Relaxed structures from a DFT study of the reaction O-SiCl3* + H2O → O-SiCl2(OH)* + HCl (co-reactant's ligand exchange; following O-H* + SiCl4 → O-SiCl3* + HCl; the grafted Si is bonded to one O of the surface) on α-cristobalite SiO2(101) with 4.9 single silanols per nm²

They can include metastable forms and reference structures, such as a clean host or a free molecule. Learned potentials proposed many of the starting structures, and made any amorphous part.

A slab (Cl2H16O65Si33), relaxed in r2SCAN+rVV10 with the first 40 atoms held:
116
Lattice="12.8567 0 0 -2.0524 12.6918 0 0 0 25" pbc="T T F"
H 7.08 2.814 6
H 3.353 5.987 6
H -0.375 9.16 6
H 8.755 12.333 6
H 1.73 0.184 6.474
H 10.859 3.357 6.474
H 7.132 6.53 6.474
H 3.405 9.703 6.474
O 5.86 1.102 7.332
O 2.133 4.275 7.332
O 11.262 7.448 7.332
O 7.535 10.621 7.332
Si 6.589 2.542 7.355
Si 2.862 5.715 7.355
Si -0.866 8.888 7.355
Si 8.264 12.061 7.355
Si 2.254 0.294 7.843
O 9.266 0.518 7.774
Si 11.383 3.467 7.843
O 5.539 3.691 7.774
Si 7.656 6.64 7.843
O 1.812 6.864 7.774
Si 3.929 9.813 7.843
O 10.942 10.037 7.774
O 0 2.816 7.898
O 9.129 5.989 7.898
O 5.402 9.162 7.898
O 1.675 12.335 7.898
Si 5.232 0.017 8.345
O 2.383 1.84 8.29
Si 1.505 3.19 8.345
O 11.512 5.013 8.29
Si 10.634 6.363 8.345
O 7.785 8.186 8.29
Si 6.907 9.536 8.345
O 4.058 11.358 8.29
O 7.806 2.577 8.414
O 4.078 5.75 8.414
O 0.351 8.923 8.414
O 9.48 12.096 8.414
Si 1.645 8.063 8.85
Si 10.775 11.238 8.845
Si 9.109 1.721 8.851
O 10.409 2.676 8.864
Si 5.378 4.893 8.855
O 6.68 5.848 8.864
O 2.952 9.016 8.867
O -0.772 12.186 8.866
O 5.25 0.632 9.84
O 1.555 3.825 9.825
O 10.673 7.013 9.818
O 6.933 10.15 9.84
O 1.414 7.477 10.337
O 10.52 10.665 10.329
O 8.941 1.15 10.354
O 5.196 4.336 10.361
O 0.191 2.083 11.224
O 9.273 5.296 11.206
Si 4.65 0.37 11.313
Si 0.923 3.525 11.274
Si 10.036 6.724 11.266
O 5.532 8.479 11.297
Si 6.34 9.884 11.315
O 1.858 11.62 11.318
O -0.136 4.689 11.632
O 8.999 7.899 11.641
O 3.618 1.546 11.699
O 5.323 11.081 11.699
Si 11.094 10.811 11.831
Si 9.476 1.349 11.871
Si 5.706 4.509 11.89
Si 1.941 7.614 11.858
O -0.292 10.146 11.879
O 3.421 6.984 11.981
O 10.948 0.726 12.074
O 7.189 3.905 12.077
O 9.579 2.908 12.273
O 5.793 6.061 12.339
O 2.067 9.166 12.299
Si 1.207 10.529 12.316
O -1.592 12.358 12.265
O 5.851 0.413 12.398
Si 12.5 1.056 12.36
O 2.087 3.559 12.395
Si 8.731 4.279 12.351
O 11.213 6.725 12.373
Si 4.928 7.425 12.36
O 7.514 9.887 12.42
O 8.446 0.564 12.836
Si 3.404 2.714 12.809
O 4.692 3.692 12.845
Si -0.355 5.833 12.758
O 0.94 6.802 12.834
Si 8.837 9.025 12.8
O 10.101 10.033 12.831
Si 5.126 12.265 12.777
O -0.16 1.742 13.824
O 8.898 4.99 13.808
O 5.022 8.186 13.798
O 1.201 11.157 13.801
H 0.707 1.63 14.238
H 9.793 4.998 14.176
O -0.721 5.139 14.184
O 3.067 2.102 14.267
H -0.37 4.257 14.348
H 8.521 7.395 14.284
O 8.691 8.342 14.255
O 4.842 11.658 14.269
H 5.1 10.747 14.445
H 4.717 7.726 14.583
H 3.716 1.54 14.721
H 3.466 12.489 15.172
Si 1.545 11.449 15.335
O 4.614 0.012 15.476
Cl 2.363 9.771 16.154
Cl -0.157 11.952 16.298

A slab (Cl2H16O65Si33), relaxed in r2SCAN+rVV10 with the first 40 atoms held:
116
Lattice="12.8567 0 0 -2.0524 12.6918 0 0 0 25" pbc="T T F"
H 7.08 2.814 6
H 3.353 5.987 6
H -0.375 9.16 6
H 8.755 12.333 6
H 1.73 0.184 6.474
H 10.859 3.357 6.474
H 7.132 6.53 6.474
H 3.405 9.703 6.474
O 5.86 1.102 7.332
O 2.133 4.275 7.332
O 11.262 7.448 7.332
O 7.535 10.621 7.332
Si 6.589 2.542 7.355
Si 2.862 5.715 7.355
Si -0.866 8.888 7.355
Si 8.264 12.061 7.355
Si 2.254 0.294 7.843
O 9.266 0.518 7.774
Si 11.383 3.467 7.843
O 5.539 3.691 7.774
Si 7.656 6.64 7.843
O 1.812 6.864 7.774
Si 3.929 9.813 7.843
O 10.942 10.037 7.774
O 0 2.816 7.898
O 9.129 5.989 7.898
O 5.402 9.162 7.898
O 1.675 12.335 7.898
Si 5.232 0.017 8.345
O 2.383 1.84 8.29
Si 1.505 3.19 8.345
O 11.512 5.013 8.29
Si 10.634 6.363 8.345
O 7.785 8.186 8.29
Si 6.907 9.536 8.345
O 4.058 11.358 8.29
O 7.806 2.577 8.414
O 4.078 5.75 8.414
O 0.351 8.923 8.414
O 9.48 12.096 8.414
Si 9.111 1.722 8.847
Si 1.646 8.063 8.845
O 10.409 2.68 8.861
Si 5.378 4.893 8.854
O 6.679 5.85 8.863
O 2.951 9.017 8.869
Si 10.775 11.237 8.851
O -0.772 12.186 8.866
O 1.545 3.834 9.821
O 10.685 7.019 9.814
O 6.898 10.157 9.838
O 5.258 0.613 9.85
O 8.953 1.151 10.344
O 1.415 7.462 10.327
O 10.533 10.668 10.342
O 5.198 4.327 10.358
O 0.187 2.085 11.219
O 9.215 5.344 11.182
Si 10.014 6.749 11.249
Si 4.645 0.373 11.324
Si 0.905 3.535 11.266
O 5.482 8.529 11.334
Si 6.286 9.941 11.316
O 1.791 11.651 11.321
O -0.162 4.694 11.622
O 8.999 7.948 11.597
O 3.627 1.58 11.67
O 5.3 11.155 11.702
Si 9.466 1.389 11.862
Si 5.704 4.521 11.887
Si 1.922 7.609 11.85
Si 11.068 10.818 11.861
O 3.403 6.995 12.017
O -0.317 10.158 11.962
O 10.93 0.756 12.098
O 7.181 3.915 12.101
O 9.599 2.96 12.218
Si 8.725 4.309 12.335
O 5.807 6.088 12.285
O 2.053 9.169 12.271
Si 1.199 10.54 12.326
O -1.627 12.367 12.29
Si 12.483 1.078 12.368
O 2.074 3.586 12.381
O 11.174 6.726 12.376
Si 4.912 7.426 12.37
O 7.48 9.933 12.402
O 5.794 0.38 12.456
Si -0.386 5.837 12.749
O 8.403 0.668 12.819
Si 3.393 2.74 12.778
O 4.673 3.726 12.846
O 0.906 6.811 12.819
Si 8.779 9.047 12.769
O 10.063 10.03 12.849
Si 5.129 12.308 12.845
O -0.153 1.786 13.82
O 8.936 5.018 13.79
O 1.326 11.115 13.844
O 4.907 8.041 13.89
H 0.741 1.73 14.186
O 3.013 2.103 14.226
H 9.826 4.952 14.162
O -0.743 5.14 14.176
O 8.454 8.305 14.174
H -0.398 4.253 14.331
H 8.715 7.38 14.258
H 5.766 8.236 14.286
O 5.116 11.745 14.343
H 3.605 1.471 14.645
H 3.601 9.106 14.735
H 4.469 11.094 14.661
O 3.299 9.902 15.213
Si 1.778 10.449 15.247
Cl 0.481 8.976 15.745
Cl 1.753 11.948 16.61

A slab (Cl2H16O65Si33), relaxed in r2SCAN+rVV10 with the first 40 atoms held:
116
Lattice="12.8567 0 0 -2.0524 12.6918 0 0 0 25" pbc="T T F"
H 7.08 2.814 6
H 3.353 5.987 6
H -0.375 9.16 6
H 8.755 12.333 6
H 1.73 0.184 6.474
H 10.859 3.357 6.474
H 7.132 6.53 6.474
H 3.405 9.703 6.474
O 5.86 1.102 7.332
O 2.133 4.275 7.332
O 11.262 7.448 7.332
O 7.535 10.621 7.332
Si 6.589 2.542 7.355
Si 2.862 5.715 7.355
Si -0.866 8.888 7.355
Si 8.264 12.061 7.355
Si 2.254 0.294 7.843
O 9.266 0.518 7.774
Si 11.383 3.467 7.843
O 5.539 3.691 7.774
Si 7.656 6.64 7.843
O 1.812 6.864 7.774
Si 3.929 9.813 7.843
O 10.942 10.037 7.774
O 0 2.816 7.898
O 9.129 5.989 7.898
O 5.402 9.162 7.898
O 1.675 12.335 7.898
Si 5.232 0.017 8.345
O 2.383 1.84 8.29
Si 1.505 3.19 8.345
O 11.512 5.013 8.29
Si 10.634 6.363 8.345
O 7.785 8.186 8.29
Si 6.907 9.536 8.345
O 4.058 11.358 8.29
O 7.806 2.577 8.414
O 4.078 5.75 8.414
O 0.351 8.923 8.414
O 9.48 12.096 8.414
Si 10.773 11.237 8.846
Si 9.108 1.719 8.851
O 10.408 2.676 8.864
Si 5.379 4.893 8.853
O 6.68 5.85 8.863
Si 1.651 8.065 8.854
O 2.952 9.023 8.865
O -0.773 12.184 8.868
O 5.243 0.638 9.837
O 1.536 3.816 9.831
O 10.672 7.011 9.819
O 6.922 10.186 9.822
O 8.935 1.139 10.348
O 10.503 10.658 10.327
O 5.206 4.322 10.354
O 1.472 7.489 10.354
O 9.254 5.307 11.213
O 5.509 8.495 11.233
Si 4.617 0.405 11.304
O 0.154 2.11 11.268
Si 0.902 3.547 11.288
Si 10.018 6.733 11.262
Si 6.29 9.911 11.276
O 1.785 11.675 11.306
O -0.138 4.735 11.633
O 8.981 7.916 11.616
O 3.611 1.608 11.673
O 5.264 11.097 11.669
Si 11.059 10.806 11.836
Si 9.454 1.342 11.87
Si 5.711 4.526 11.881
Si 1.958 7.672 11.89
O -0.327 10.145 11.899
O 10.921 0.715 12.093
O 7.185 3.909 12.105
O 3.439 7.08 12.117
O 9.569 2.904 12.255
O 5.826 6.09 12.267
O 2.054 9.236 12.295
Si 1.165 10.577 12.317
O -1.626 12.355 12.26
O 5.809 0.426 12.4
Si 12.47 1.056 12.383
O 2.067 3.593 12.407
Si 8.731 4.278 12.359
O 11.185 6.751 12.382
Si 4.983 7.461 12.374
O 7.467 9.931 12.382
O 8.406 0.566 12.826
Si 3.396 2.758 12.804
O 4.675 3.746 12.842
Si -0.361 5.882 12.757
O 0.922 6.864 12.832
Si 8.767 9.046 12.757
O 10.059 10.017 12.833
Si 5.083 12.271 12.765
O 8.949 4.97 13.818
O 5.186 8.16 13.832
O 1.156 11.22 13.795
O -0.188 1.701 13.861
H 9.847 4.915 14.174
O -0.732 5.205 14.189
H 6.083 8.121 14.192
O 8.398 8.346 14.178
H 0.677 1.581 14.274
O 3.076 2.124 14.255
O 4.818 11.646 14.253
H -0.261 4.407 14.449
H 8.777 7.48 14.363
H 4.937 10.699 14.382
H 3.735 1.572 14.708
H 3.445 12.5 15.167
Si 1.496 11.507 15.332
O 4.599 0.045 15.473
Cl 2.254 9.815 16.16
Cl -0.204 12.074 16.27

A slab (Cl2H16O65Si33), relaxed in r2SCAN+rVV10 with the first 40 atoms held:
116
Lattice="12.8567 0 0 -2.0524 12.6918 0 0 0 25" pbc="T T F"
H 7.08 2.814 6
H 3.353 5.987 6
H -0.375 9.16 6
H 8.755 12.333 6
H 1.73 0.184 6.474
H 10.859 3.357 6.474
H 7.132 6.53 6.474
H 3.405 9.703 6.474
O 5.86 1.102 7.332
O 2.133 4.275 7.332
O 11.262 7.448 7.332
O 7.535 10.621 7.332
Si 6.589 2.542 7.355
Si 2.862 5.715 7.355
Si -0.866 8.888 7.355
Si 8.264 12.061 7.355
Si 2.254 0.294 7.843
O 9.266 0.518 7.774
Si 11.383 3.467 7.843
O 5.539 3.691 7.774
Si 7.656 6.64 7.843
O 1.812 6.864 7.774
Si 3.929 9.813 7.843
O 10.942 10.037 7.774
O 0 2.816 7.898
O 9.129 5.989 7.898
O 5.402 9.162 7.898
O 1.675 12.335 7.898
Si 5.232 0.017 8.345
O 2.383 1.84 8.29
Si 1.505 3.19 8.345
O 11.512 5.013 8.29
Si 10.634 6.363 8.345
O 7.785 8.186 8.29
Si 6.907 9.536 8.345
O 4.058 11.358 8.29
O 7.806 2.577 8.414
O 4.078 5.75 8.414
O 0.351 8.923 8.414
O 9.48 12.096 8.414
Si 5.379 4.894 8.847
Si 10.775 11.239 8.841
Si 9.103 1.718 8.851
O 10.41 2.669 8.866
O 6.682 5.849 8.862
Si 1.65 8.066 8.85
O 2.952 9.021 8.865
O -0.774 12.189 8.869
O 5.238 0.644 9.839
O 1.544 3.784 9.847
O 10.669 6.989 9.835
O 6.966 10.177 9.82
O 8.891 1.136 10.342
O 5.189 4.321 10.337
O 10.531 10.65 10.322
O 1.456 7.498 10.351
O 5.541 8.479 11.217
Si 4.653 0.383 11.322
O 0.167 2.097 11.331
Si 0.955 3.516 11.321
O 9.347 5.235 11.261
Si 10.062 6.685 11.298
Si 6.345 9.882 11.274
O 1.833 11.643 11.292
O 5.322 11.07 11.646
O -0.09 4.701 11.672
O 9.011 7.841 11.692
O 3.635 1.555 11.753
Si 5.749 4.51 11.845
Si 11.1 10.765 11.824
Si 9.446 1.281 11.854
Si 2.012 7.659 11.863
O -0.275 10.125 11.89
O 10.921 0.625 11.963
O 7.212 3.844 11.983
O 3.484 7.029 12.009
O 5.887 6.069 12.247
Si 12.442 0.985 12.346
O 9.593 2.828 12.293
Si 5.021 7.424 12.335
O 2.116 9.215 12.305
Si 1.22 10.555 12.309
O -1.607 12.312 12.29
O 5.854 0.374 12.402
O 2.117 3.536 12.435
Si 8.736 4.204 12.357
O 11.251 6.696 12.4
O 7.512 9.861 12.384
O 8.446 0.49 12.844
O 4.724 3.761 12.822
Si -0.271 5.867 12.775
O 0.998 6.862 12.843
Si 8.822 9.008 12.808
O 10.118 9.974 12.818
Si 5.11 12.198 12.781
Si 3.476 2.744 12.86
O 8.779 4.85 13.841
O 5.25 8.035 13.822
O 1.237 11.222 13.788
O -0.235 1.47 13.901
H 4.995 8.947 14.006
H 12.41 2.376 14.148
O -0.494 5.135 14.218
H 9.619 5.143 14.203
O 4.89 11.399 14.179
O 8.67 8.414 14.3
O 3.428 2.228 14.375
H 7.837 7.981 14.51
H 2.798 1.56 14.692
H 0.977 0.419 14.839
H 4.314 11.778 14.849
H -0.03 5.496 14.977
Si 0.523 11.475 15.204
O 1.821 0.21 15.281
Cl -0.754 9.953 15.604
Cl 2.003 11.563 16.594
